Relaxed structures from a DFT study of an O vacancy near the interface of Al2O3 on Al0.25Ga0.75N(0001)

They can include metastable forms and reference structures, such as a clean host or a free molecule. Learned potentials proposed many of the starting structures, and made any amorphous part.

A periodic cell (Al71Ga56H4N75O78, charge +2), relaxed in r2SCAN:
284
Lattice="11.4785 0 0 -0.4415 11.47 0 -0.3357 -0.4538 23.5157" pbc="T T T"
N 3.462 0.878 0.01
N 5.546 3.173 0.015
N 8.697 2.39 0.146
N 2.501 4.001 0.12
N 10.922 4.785 0.129
N 7.806 5.482 0.052
N 0.778 10.077 0.058
N 0.33 1.675 0.195
N 4.678 6.283 0.189
N 6.887 8.586 0.176
N 6.509 0.157 0.312
N 1.705 7.073 0.283
N 10.005 7.836 0.334
N 3.921 9.317 0.254
N 9.088 10.914 0.33
Al 5.147 1.449 0.724
Ga 2.153 2.175 0.724
Ga 7.321 3.707 0.688
Ga 10.449 2.993 0.759
Ga 4.294 4.458 0.77
Ga 1.193 5.25 0.821
Ga 9.536 5.992 0.818
Ga 6.506 6.757 0.779
Ga 2.538 10.615 0.766
Ga 10.933 11.33 0.807
Al 8.257 0.711 0.882
Al 3.454 7.564 0.852
Ga 0.324 8.342 0.859
Ga 8.634 9.087 0.906
Al 5.637 9.83 0.863
N 5.146 1.388 2.665
N 2.129 2.163 2.696
N 10.49 2.961 2.707
N 7.37 3.719 2.68
N 4.291 4.483 2.724
N 6.494 6.79 2.731
N 3.372 7.549 2.736
N 5.634 9.883 2.746
N 2.527 10.659 2.722
N 10.926 11.362 2.748
N 8.215 0.676 2.758
N 1.214 5.296 2.767
N 9.582 6.004 2.766
N 0.367 8.296 2.797
N 8.696 9.082 2.818
Al 6.478 0.175 3.335
Al 3.418 0.925 3.332
Ga 5.613 3.187 3.319
Ga 2.524 3.968 3.345
Ga 3.845 9.354 3.349
Ga 0.342 1.689 3.352
Ga 8.709 2.468 3.35
Ga 10.923 4.738 3.383
Ga 7.803 5.495 3.358
Ga 4.727 6.275 3.357
Al 1.657 7.037 3.381
Ga 10.042 7.799 3.385
Ga 6.925 8.57 3.407
Ga 0.783 10.105 3.397
Ga 9.14 10.883 3.389
N 6.502 0.168 5.236
N 3.386 0.888 5.251
N 0.296 1.714 5.313
N 8.765 2.471 5.309
N 5.627 3.21 5.278
N 2.526 3.97 5.301
N 10.909 4.699 5.345
N 7.791 5.539 5.313
N 4.776 6.306 5.318
N 1.646 7.027 5.28
N 10.016 7.83 5.339
N 3.821 9.375 5.302
N 0.807 10.114 5.344
N 9.155 10.828 5.342
N 6.97 8.551 5.359
Ga 8.27 0.672 5.906
Ga 5.159 1.423 5.885
Ga 2.082 2.184 5.938
Al 10.487 2.95 5.94
Ga 7.4 3.728 5.91
Ga 4.301 4.499 5.892
Ga 1.204 5.247 5.949
Ga 9.586 6.019 5.918
Al 6.512 6.798 5.912
Ga 3.408 7.57 5.918
Ga 0.329 8.315 5.938
Al 8.715 9.077 5.929
Ga 5.616 9.857 5.906
Al 2.533 10.622 5.915
Ga 11.371 -0.092 5.95
N 5.155 1.441 7.837
N 4.258 4.488 7.845
N 6.52 6.8 7.809
N 8.736 9.09 7.834
N 2.556 10.596 7.819
N -0.069 -0.061 7.915
N 8.28 0.699 7.865
N 2.053 2.223 7.929
N 10.488 2.896 7.856
N 7.434 3.699 7.869
N 1.238 5.218 7.936
N 9.604 6.007 7.867
N 3.416 7.61 7.883
N 0.339 8.301 7.898
N 5.575 9.862 7.86
Al 8.737 2.437 8.445
Ga 5.628 3.228 8.419
Ga 4.746 6.291 8.413
Ga 6.948 8.609 8.443
Ga 6.502 0.186 8.461
Ga 3.397 0.909 8.478
Al 0.322 1.68 8.519
Al 2.558 3.968 8.479
Ga 10.893 4.711 8.492
Ga 7.831 5.52 8.467
Ga 1.665 7.036 8.519
Ga 10.044 7.788 8.501
Al 3.845 9.37 8.456
Ga 0.796 10.087 8.521
Ga 9.181 10.882 8.485
N 8.764 2.446 10.334
N 6.47 0.201 10.415
N 5.62 3.262 10.366
N 2.639 3.982 10.418
N 7.807 5.542 10.435
N 4.758 6.271 10.35
N 6.919 8.689 10.401
N 3.85 9.408 10.362
N 9.205 10.884 10.44
N 3.39 0.872 10.459
N 0.308 1.675 10.482
N 10.855 4.683 10.471
N 1.688 7.005 10.531
N 10.051 7.759 10.46
N 0.842 10.039 10.496
Ga 7.422 3.709 10.905
Ga 1.197 5.176 10.93
Ga 5.152 1.495 10.976
Ga 2.106 2.196 10.989
Al 10.439 2.908 11.008
Al 4.394 4.537 10.953
Ga 6.493 6.861 10.963
Ga 3.495 7.603 10.955
Ga 8.739 9.112 10.983
Al 5.584 9.936 10.954
Ga 8.267 0.674 11.064
Ga 0.329 8.256 11.14
Al 2.547 10.589 11.087
Ga -0.069 -0.187 11.153
Ga 9.543 6.008 11.159
H 8.223 0.652 12.6
O 4.794 4.723 12.731
O 5.327 10.031 12.712
O 4.85 1.979 12.822
O 10.418 2.886 12.838
O 7.425 3.433 12.766
O 0.938 4.92 12.786
O 6.548 7.309 12.782
O 3.975 7.546 12.784
O 9.017 8.984 12.827
O 2.572 10.76 12.885
O 1.977 2.341 12.956
O 9.045 6.138 13.043
O 0.201 7.878 13.047
O -0.273 10.744 12.983
Al 0.576 3.32 13.533
Al 8.127 7.662 13.55
Al 5.786 3.361 13.616
Al 5.349 8.478 13.609
Al 4.076 6.037 13.664
Al 8.817 2.919 13.818
Al 0.852 6.384 13.796
Al 3.442 2.095 13.931
Al 10.555 9.221 13.911
Al 4.13 10.834 13.868
Al 1.153 11.113 14.137
O 2.477 6.142 14.498
O 8.77 1.316 14.628
O 5.624 0.442 14.831
O 4.274 3.412 14.85
Al 9.381 5.859 14.807
O 6.854 8.521 14.79
O 3.215 0.608 14.932
O 4.265 9.336 14.87
O -0.236 5.835 15.017
O 9.408 7.684 15.035
O 0.514 0.769 15.073
O 6.906 2.972 15.07
O 9.396 4.055 15.074
O 0.736 9.626 15.088
O 9.471 10.198 15.121
Al 10.222 0.44 15.238
O 4.86 6.522 15.204
O 0.668 3.312 15.281
Al 7.138 1.088 15.445
O 7.522 5.816 15.592
Al 7.991 9.521 15.827
Al 10.957 4.442 16.106
Al 3.198 6.5 16.073
Al 6.477 7.215 16.077
Al 7.402 4.16 16.32
Al 4.585 0.797 16.366
O 7.274 11.001 16.408
Al 0.57 1.904 16.56
Al 4.315 3.832 16.59
O 2.525 8.054 16.624
Al 4.015 9.128 16.584
Al 0.984 9.093 16.728
O 10.33 1.289 16.762
O 6.215 1.4 17.031
O 9.816 5.746 16.956
Al 9.547 7.495 16.995
O 7.89 8.179 17.026
O 3.795 2.247 17.139
O 3.184 5.126 17.164
O 5.223 7.935 17.224
O 5.872 4.399 17.286
O 10.831 8.682 17.303
O 3.976 10.726 17.315
O -0.19 3.424 17.523
O 8.526 3.71 17.642
Al 7.167 0.288 17.938
O 1.514 1.313 17.985
Al 9.608 2.354 17.961
O 1.557 9.783 18.296
O 8.495 1.104 18.647
Al 9.057 5.25 18.621
Al 3.241 2.226 18.833
O 9.656 7.187 18.945
Al 5.017 7.591 18.979
Al 10.261 9.197 18.995
Al 1.519 -0.107 19.081
O 2.075 3.612 19.146
Al 5.822 4.542 19.147
O 5.9 10.707 19.091
O -0.639 10.912 19.138
Al 2.836 5.25 19.185
O 4.559 5.919 19.235
O 1.565 6.571 19.183
O 3.7 8.753 19.22
O 8.668 10.024 19.179
Al 0.258 3.391 19.334
Al 4.089 10.589 19.264
O 3.372 0.512 19.474
O 10.568 2.06 19.465
O 4.746 3.155 19.536
O 10.624 4.868 19.487
Al 1.908 8.37 19.501
Al 9.848 0.379 19.57
O 7.495 5.11 19.565
Al -0.247 6.602 19.747
Al 7.105 9.586 19.713
O 6.476 7.997 19.781
O 0.11 8.444 19.967
O 1.563 -0.384 20.998
O 2.968 5.075 21.132
O 6.693 2.004 21.201
O 0.521 3.546 21.201
O 3.958 10.519 21.194
O 9.276 0.519 21.282
O 5.737 4.687 21.349
O 2.037 8.54 21.323
O 3.343 2.204 21.412
Al 5.187 2.824 21.437
O 8.912 3.764 21.46
Al 7.555 5.035 21.536
O 10.783 6.286 21.482
O 7.216 9.66 21.48
Al 3.138 0.368 21.562
O 7.981 6.829 21.597
O 4.787 7.549 21.55
O 9.987 9.187 21.607
Al 0.454 9.492 21.638
Al 8.308 2.03 21.772
Al 2.203 3.573 21.764
Al 10.565 4.456 21.751
Al 4.405 5.811 21.846
Al 6.594 7.983 21.757
Al 3.639 8.909 21.916
Al 9.581 7.457 22.031
Al 8.719 10.388 22.032
H -0.015 1.199 22.688
H 6.205 -0.318 22.802
H 1.335 6.637 22.778

A periodic cell (Al71Ga56H4N75O78, charge +2), relaxed in HSE06:
284
Lattice="11.4785 0 0 -0.4415 11.47 0 -0.3357 -0.4538 23.5157" pbc="T T T"
N 3.495 0.901 0.038
N 5.593 3.188 0.034
N 2.551 3.984 0.103
N 7.874 5.494 0.084
N 0.805 10.084 0.068
N 0.368 1.678 0.221
N 8.748 2.397 0.189
N 10.978 4.781 0.171
N 4.723 6.289 0.214
N 6.928 8.588 0.204
N 3.955 9.344 0.249
N 6.546 0.17 0.329
N 1.752 7.078 0.287
N 10.059 7.835 0.336
N 9.128 10.915 0.336
Al 5.191 1.461 0.746
Ga 7.378 3.722 0.718
Ga 2.181 2.183 0.758
Ga 10.495 2.993 0.801
Ga 4.33 4.471 0.782
Ga 1.256 5.254 0.828
Ga 9.593 6.001 0.846
Ga 6.555 6.763 0.798
Ga 2.569 10.62 0.776
Ga 10.964 11.333 0.825
Al 8.297 0.711 0.903
Al 3.502 7.583 0.856
Ga 0.37 8.347 0.87
Ga 8.678 9.087 0.912
Al 5.674 9.839 0.873
N 5.179 1.403 2.677
N 2.16 2.176 2.716
N 10.525 2.97 2.737
N 7.404 3.73 2.7
N 4.323 4.492 2.73
N 6.531 6.799 2.746
N 3.409 7.568 2.738
N 2.558 10.674 2.727
N 8.25 0.683 2.775
N 1.257 5.304 2.77
N 9.623 6.016 2.785
N 0.403 8.309 2.803
N 8.733 9.09 2.824
N 5.666 9.896 2.755
N 10.956 11.372 2.762
Al 6.509 0.186 3.348
Al 3.451 0.936 3.347
Ga 5.644 3.199 3.335
Ga 0.373 1.695 3.374
Ga 8.74 2.476 3.37
Ga 2.561 3.98 3.364
Ga 10.964 4.751 3.397
Ga 7.839 5.508 3.374
Ga 4.76 6.29 3.36
Al 1.695 7.051 3.385
Ga 10.078 7.812 3.397
Ga 6.959 8.583 3.413
Ga 3.877 9.372 3.358
Ga 0.817 10.118 3.408
Ga 9.171 10.889 3.404
N 6.525 0.187 5.247
N 3.413 0.905 5.261
N 0.321 1.727 5.325
N 8.786 2.484 5.324
N 5.649 3.222 5.288
N 2.551 3.984 5.31
N 7.817 5.552 5.322
N 4.799 6.323 5.316
N 1.674 7.044 5.281
N 10.044 7.846 5.342
N 3.847 9.395 5.306
N 10.936 4.716 5.351
N 6.993 8.57 5.362
N 0.834 10.133 5.35
N 9.178 10.845 5.353
Ga 8.29 0.687 5.925
Ga 5.183 1.436 5.905
Ga 2.105 2.198 5.948
Al 10.511 2.966 5.946
Ga 7.419 3.743 5.92
Ga 4.326 4.517 5.896
Ga 9.612 6.035 5.924
Al 6.535 6.815 5.913
Ga 3.435 7.593 5.92
Ga 0.356 8.334 5.941
Al 8.741 9.091 5.931
Ga 5.638 9.878 5.918
Al 2.56 10.64 5.926
Ga -0.083 -0.077 5.962
Ga 1.23 5.265 5.953
N 4.273 4.511 7.839
N 6.535 6.82 7.803
N 8.758 9.105 7.827
N 2.577 10.621 7.828
N -0.052 -0.044 7.918
N 8.288 0.718 7.885
N 5.168 1.458 7.861
N 2.065 2.237 7.927
N 10.503 2.918 7.857
N 7.437 3.716 7.873
N 1.255 5.244 7.929
N 9.624 6.026 7.866
N 3.436 7.64 7.877
N 0.355 8.326 7.891
N 5.592 9.892 7.872
Al 8.75 2.465 8.442
Ga 5.628 3.25 8.433
Ga 4.759 6.317 8.408
Ga 6.968 8.631 8.43
Ga 6.509 0.208 8.503
Ga 3.405 0.932 8.503
Al 0.332 1.698 8.523
Al 2.57 3.986 8.465
Ga 10.913 4.732 8.491
Ga 7.848 5.538 8.456
Ga 1.685 7.068 8.511
Ga 10.066 7.807 8.502
Al 3.863 9.395 8.47
Ga 0.82 10.105 8.522
Ga 9.197 10.893 8.479
N 8.769 2.498 10.326
N 4.765 6.303 10.335
N 5.596 3.293 10.379
N 2.639 3.999 10.378
N 7.818 5.555 10.412
N 6.944 8.71 10.37
N 3.862 9.438 10.378
N 9.21 10.889 10.426
N 6.473 0.23 10.485
N 3.378 0.907 10.485
N 0.299 1.691 10.477
N 10.878 4.713 10.466
N 1.698 7.047 10.499
N 10.07 7.777 10.459
N 0.865 10.061 10.49
Ga 7.4 3.739 10.889
Al 4.36 4.584 10.946
Ga 1.228 5.218 10.883
Ga 6.508 6.881 10.927
Ga 8.303 0.711 11.023
Ga 5.127 1.538 11.027
Ga 2.082 2.243 11.017
Al 10.455 2.947 11
Ga 3.499 7.623 10.97
Ga 8.75 9.118 10.991
Al 5.609 9.922 10.975
Ga -0.067 -0.18 11.13
Ga 9.549 6.023 11.15
Ga 0.345 8.284 11.146
Al 2.556 10.623 11.102
H 8.462 0.798 12.558
O 7.304 3.411 12.745
O 4.66 4.787 12.732
O 1.111 4.993 12.724
O 6.608 7.317 12.708
O 5.371 9.896 12.729
O 10.386 2.984 12.84
O 3.884 7.534 12.794
O 9.046 8.962 12.827
O 4.737 2.069 12.869
O 1.879 2.432 12.938
O -0.273 10.666 12.921
O 2.587 10.813 12.938
O 9.041 6.116 13.018
O 0.241 7.905 13.066
Al 8.16 7.627 13.529
Al 0.52 3.509 13.607
Al 5.638 3.492 13.565
Al 8.747 2.886 13.674
Al 5.371 8.261 13.692
Al 3.994 6.08 13.772
Al 0.793 6.385 13.767
Al 4.169 10.656 13.794
Al 10.542 9.192 13.947
Al 3.296 2.198 13.975
Al 1.491 -0.25 14.099
O 8.44 1.306 14.588
O 2.408 6.185 14.624
O 0.226 0.924 14.738
O -0.359 5.403 14.659
O 5.375 0.422 14.842
Al 9.35 5.709 14.794
O 6.979 8.472 14.769
O 4.067 3.539 14.909
O 5.137 6.697 14.909
O 4.379 9.311 14.924
O 9.05 3.916 15.041
O 9.633 7.665 15.009
Al 9.995 0.507 15.061
O 2.912 0.823 15.061
O 6.539 3.093 15.089
O 9.317 10.264 15.121
O 0.617 9.822 15.17
Al 6.802 1.341 15.296
O 0.879 3.364 15.351
O 7.579 5.809 15.493
Al 8.015 9.393 15.902
Al 6.529 7.124 16.011
Al 7.563 4.149 16.202
Al 0.465 1.806 16.339
Al -0.166 4.667 16.344
Al 2.334 5.715 16.272
Al 4.298 0.774 16.365
Al 5.089 9.593 16.483
O 10.182 1.332 16.57
Al 4.519 3.729 16.633
O 6.751 10.441 16.603
O 9.793 5.693 16.825
Al 9.708 7.493 16.93
Al 0.497 10.074 16.902
O 6.233 1.373 16.956
O 0.848 5.961 16.951
O 8.001 8.001 16.995
O 5.383 7.982 17.205
O 3.84 2.225 17.32
O 6.029 4.427 17.295
O 3.386 4.939 17.345
O 10.615 8.998 17.348
O 4.028 10.737 17.321
O 1.164 0.408 17.36
O -0.096 3.253 17.516
O 8.57 3.686 17.669
Al 7.099 0.249 17.91
Al 9.636 2.311 17.901
O 1.568 9.693 18.346
O 8.529 0.985 18.528
Al 9.123 5.237 18.559
O 9.788 7.128 18.859
Al 5.058 7.612 18.916
Al 1.504 -0.199 19.132
Al 3.54 2.293 19.114
Al 5.974 4.619 19.116
Al 10.185 9.111 19.111
O 2.146 3.467 19.232
Al 3.996 10.556 19.216
O 5.823 10.792 19.172
O 3.23 0.527 19.341
Al 0.277 3.35 19.338
Al 2.955 5.185 19.264
O 4.673 5.934 19.283
O 3.718 8.717 19.26
O 8.618 10.004 19.285
O -0.65 10.822 19.333
O 10.619 1.964 19.41
O 10.708 4.83 19.386
O 1.716 6.512 19.372
Al 1.93 8.32 19.525
Al 9.825 0.325 19.582
O 4.966 3.216 19.616
O 7.614 5.142 19.6
Al -0.146 6.529 19.711
O 6.452 8.067 19.827
Al 7.024 9.675 19.804
O 0.127 8.366 19.989
O 1.587 -0.371 21.049
O 0.546 3.526 21.207
O 3.099 4.982 21.154
O 3.91 10.553 21.153
O 9.288 0.522 21.297
O 6.77 1.995 21.256
O 3.432 2.165 21.308
O 2.046 8.562 21.349
O 5.844 4.721 21.436
O 10.781 6.221 21.447
Al 5.328 2.881 21.528
O 8.979 3.754 21.492
Al 3.14 0.355 21.636
Al 7.641 5.061 21.56
O 8.013 6.861 21.613
O 4.812 7.559 21.615
O 9.997 9.163 21.596
Al 0.474 9.486 21.644
O 7.186 9.702 21.559
Al 2.249 3.529 21.745
Al 8.372 2.033 21.826
Al 10.614 4.432 21.814
Al 6.612 7.997 21.782
Al 4.484 5.817 21.872
Al 3.659 8.923 21.899
Al 9.63 7.432 22.033
Al 8.737 10.382 22.038
H 0.019 1.204 22.718
H 6.257 -0.304 22.823
H 1.387 6.655 22.784

A periodic cell (Al71Ga56H4N75O78, charge +2), relaxed in HSE06:
284
Lattice="11.4785 0 0 -0.4415 11.47 0 -0.3357 -0.4538 23.5157" pbc="T T T"
N 3.484 0.901 0.034
N 5.567 3.204 0.036
N 7.854 5.499 0.072
N 0.788 10.078 0.057
N 0.352 1.674 0.229
N 8.735 2.412 0.199
N 2.519 3.968 0.164
N 10.968 4.784 0.195
N 4.735 6.316 0.247
N 6.911 8.607 0.193
N 6.529 0.181 0.333
N 1.744 7.073 0.303
N 10.041 7.843 0.324
N 3.945 9.347 0.257
N 9.105 10.924 0.312
Al 5.174 1.474 0.745
Ga 7.352 3.73 0.715
Ga 2.167 2.174 0.776
Ga 10.484 2.991 0.814
Ga 4.308 4.489 0.784
Ga 9.573 6.006 0.843
Ga 6.548 6.777 0.8
Ga 2.555 10.624 0.775
Ga 10.942 11.33 0.814
Al 8.282 0.721 0.901
Ga 1.247 5.252 0.86
Al 3.493 7.582 0.872
Ga 0.357 8.338 0.861
Ga 8.663 9.098 0.901
Al 5.663 9.849 0.879
N 5.168 1.398 2.682
N 2.149 2.159 2.736
N 10.516 2.962 2.749
N 7.393 3.726 2.702
N 4.313 4.49 2.742
N 2.548 10.665 2.728
N 8.241 0.677 2.774
N 1.245 5.297 2.797
N 9.611 6.009 2.785
N 6.529 6.797 2.753
N 3.399 7.562 2.753
N 0.393 8.297 2.799
N 8.724 9.085 2.817
N 5.657 9.889 2.76
N 10.944 11.36 2.756
Al 6.501 0.18 3.348
Ga 5.634 3.196 3.337
Al 3.443 0.924 3.354
Ga 0.362 1.681 3.38
Ga 8.728 2.47 3.372
Ga 2.553 3.969 3.372
Ga 10.951 4.743 3.406
Ga 7.83 5.501 3.38
Ga 4.755 6.284 3.366
Al 1.685 7.043 3.396
Ga 10.068 7.804 3.395
Ga 6.954 8.576 3.417
Ga 3.868 9.362 3.363
Ga 0.805 10.104 3.404
Ga 9.161 10.88 3.403
N 6.523 0.167 5.248
N 3.409 0.883 5.269
N 0.313 1.706 5.334
N 8.778 2.466 5.328
N 5.646 3.207 5.294
N 2.548 3.965 5.321
N 7.813 5.533 5.331
N 4.797 6.305 5.328
N 1.669 7.024 5.292
N 10.04 7.827 5.344
N 3.844 9.372 5.312
N 0.828 10.109 5.349
N 10.928 4.697 5.362
N 6.991 8.551 5.369
N 9.173 10.824 5.355
Ga 8.287 0.667 5.924
Ga 5.183 1.419 5.901
Ga 2.1 2.179 5.95
Ga 7.416 3.725 5.93
Ga 4.323 4.498 5.904
Ga 9.606 6.018 5.932
Al 6.532 6.795 5.923
Ga 3.43 7.569 5.932
Ga 0.352 8.31 5.947
Al 8.738 9.069 5.937
Ga 5.635 9.856 5.918
Al 2.555 10.613 5.925
Ga -0.086 -0.102 5.961
Al 10.501 2.945 5.952
Ga 1.225 5.244 5.961
N 6.539 6.79 7.818
N 8.761 9.072 7.836
N 2.576 10.58 7.825
N -0.049 -0.08 7.918
N 8.289 0.687 7.886
N 5.176 1.431 7.855
N 2.065 2.211 7.935
N 10.494 2.887 7.865
N 7.44 3.689 7.889
N 4.273 4.483 7.851
N 1.251 5.209 7.94
N 9.622 6 7.877
N 3.432 7.6 7.895
N 0.359 8.286 7.901
N 5.592 9.857 7.871
Ga 5.63 3.222 8.436
Ga 4.764 6.283 8.424
Ga 6.969 8.602 8.439
Ga 6.512 0.171 8.495
Ga 3.413 0.894 8.474
Al 0.326 1.666 8.513
Al 8.745 2.429 8.458
Al 2.571 3.961 8.477
Ga 10.908 4.701 8.498
Ga 7.852 5.51 8.476
Ga 1.68 7.022 8.536
Ga 10.071 7.775 8.516
Al 3.866 9.357 8.471
Ga 0.82 10.064 8.524
Ga 9.199 10.863 8.477
N 3.399 0.855 10.443
N 8.759 2.443 10.355
N 5.603 3.256 10.387
N 2.646 3.965 10.404
N 7.83 5.519 10.444
N 4.781 6.262 10.357
N 6.949 8.682 10.383
N 3.869 9.39 10.379
N 9.22 10.853 10.42
N 6.475 0.181 10.468
N 0.296 1.654 10.465
N 10.861 4.668 10.468
N 1.698 6.973 10.54
N 10.085 7.737 10.476
N 0.869 10.006 10.492
Ga 2.102 2.176 10.941
Ga 7.401 3.701 10.905
Ga 1.205 5.14 10.941
Ga 6.524 6.853 10.95
Ga 8.298 0.647 11.048
Ga 5.142 1.486 10.994
Al 10.449 2.903 11.002
Al 4.377 4.545 10.973
Ga 3.502 7.576 10.974
Ga 8.764 9.085 10.989
Al 5.607 9.889 10.986
Al 2.562 10.58 11.077
Ga -0.499 11.248 11.114
Ga 9.562 5.993 11.18
Ga 0.359 8.225 11.192
H 8.385 0.616 12.587
O 6.666 7.327 12.725
O 4.784 1.991 12.843
O 7.31 3.396 12.78
O 4.726 4.746 12.766
O 0.933 4.795 12.769
O 3.923 7.512 12.787
O 9.099 8.952 12.817
O 5.354 9.898 12.754
O 1.93 2.227 12.857
O 10.381 2.895 12.857
O -0.247 10.654 12.916
O 2.587 10.803 12.892
O 9.112 6.13 13.074
O 0.301 7.812 13.119
Al 0.582 3.186 13.585
Al 5.66 3.413 13.569
Al 8.201 7.659 13.564
Al 8.763 2.952 13.7
Al 5.395 8.272 13.673
Al 4.076 6.078 13.781
Al 0.874 6.248 13.805
Al 4.134 10.664 13.797
Al 3.335 2.04 13.911
Al 10.567 9.195 13.961
Al 1.487 -0.24 14.068
O 2.498 5.855 14.522
O 8.454 1.41 14.575
O 0.208 1.073 14.655
O 6.965 8.613 14.747
O 5.353 0.414 14.865
O 3.966 3.396 14.891
O -0.248 5.51 14.934
Al 9.443 5.793 14.852
O 5.216 6.787 14.877
O 4.18 9.266 14.891
Al 9.982 0.571 15.043
O 2.897 0.684 15.008
O 9.026 4.026 15.035
O 9.61 7.718 15.037
O 9.372 10.317 15.045
O 6.436 3.119 15.202
O 0.587 9.875 15.189
O 1.267 3.271 15.272
Al 6.883 1.13 15.427
O 7.664 5.949 15.655
Al 2.517 4.54 15.759
Al 7.944 9.655 15.831
Al 6.55 7.274 16.015
Al 7.609 4.234 16.244
Al 4.232 0.697 16.341
Al 0.499 1.835 16.341
O 7.093 11.08 16.394
O 10.211 1.332 16.582
Al 4.929 3.392 16.595
Al -0.102 4.921 16.621
Al 4.316 9.189 16.573
Al 0.433 10.133 16.921
O 6.09 1.507 17.016
O 3.711 4.645 17.041
O 1.488 5.42 17.013
O 9.916 5.917 16.964
Al 9.574 7.679 16.954
O 7.911 8.3 16.994
O 5.301 7.937 17.221
O 1.166 0.446 17.347
O 3.76 2.115 17.275
O 3.909 10.683 17.314
O -0.085 3.295 17.404
O 6.202 4.363 17.398
O 10.576 9.067 17.409
O 8.709 3.821 17.649
Al 7.107 0.44 17.944
Al 9.693 2.394 17.876
O 1.527 9.729 18.331
Al 2.699 5.275 18.43
O 8.513 1.187 18.603
Al 9.101 5.334 18.632
O 9.695 7.25 18.984
Al 4.997 7.562 18.974
Al 1.494 -0.16 19.148
Al 3.507 2.36 19.053
O 2.135 3.562 19.085
O 4.497 5.902 19.129
O 3.693 8.761 19.14
O 5.819 10.833 19.074
Al 5.886 4.644 19.155
O 1.631 6.607 19.234
Al 10.14 9.182 19.2
Al 3.999 10.609 19.239
Al 0.322 3.422 19.332
O 10.772 4.924 19.284
O 8.584 10.126 19.278
O -0.666 10.893 19.347
O 3.217 0.564 19.366
O 10.694 2.028 19.363
Al 1.909 8.359 19.505
Al 9.819 0.423 19.584
O 4.984 3.15 19.603
O 7.578 5.178 19.625
Al 6.996 9.7 19.746
Al -0.167 6.613 19.751
O 6.429 8.084 19.783
O 0.121 8.44 20.036
O 1.584 -0.36 21.053
O 3.915 10.566 21.138
O 0.539 3.561 21.19
O 9.288 0.579 21.302
O 6.748 2.034 21.294
O 3.378 2.207 21.321
O 2.069 8.585 21.322
O 5.79 4.765 21.376
O 2.995 5.055 21.377
O 10.745 6.227 21.448
Al 5.276 2.904 21.501
O 8.982 3.785 21.481
Al 7.603 5.08 21.55
O 7.137 9.736 21.512
Al 3.128 0.395 21.623
O 7.972 6.884 21.616
O 4.789 7.577 21.56
O 9.932 9.185 21.552
Al 0.484 9.499 21.642
Al 8.355 2.072 21.837
Al 2.232 3.593 21.802
Al 6.586 8.024 21.767
Al 10.615 4.441 21.853
Al 4.41 5.832 21.892
Al 3.656 8.941 21.918
Al 9.589 7.452 22.019
Al 8.691 10.418 22.008
H 0.009 1.209 22.726
H 6.242 -0.294 22.826
H 1.417 6.606 22.799
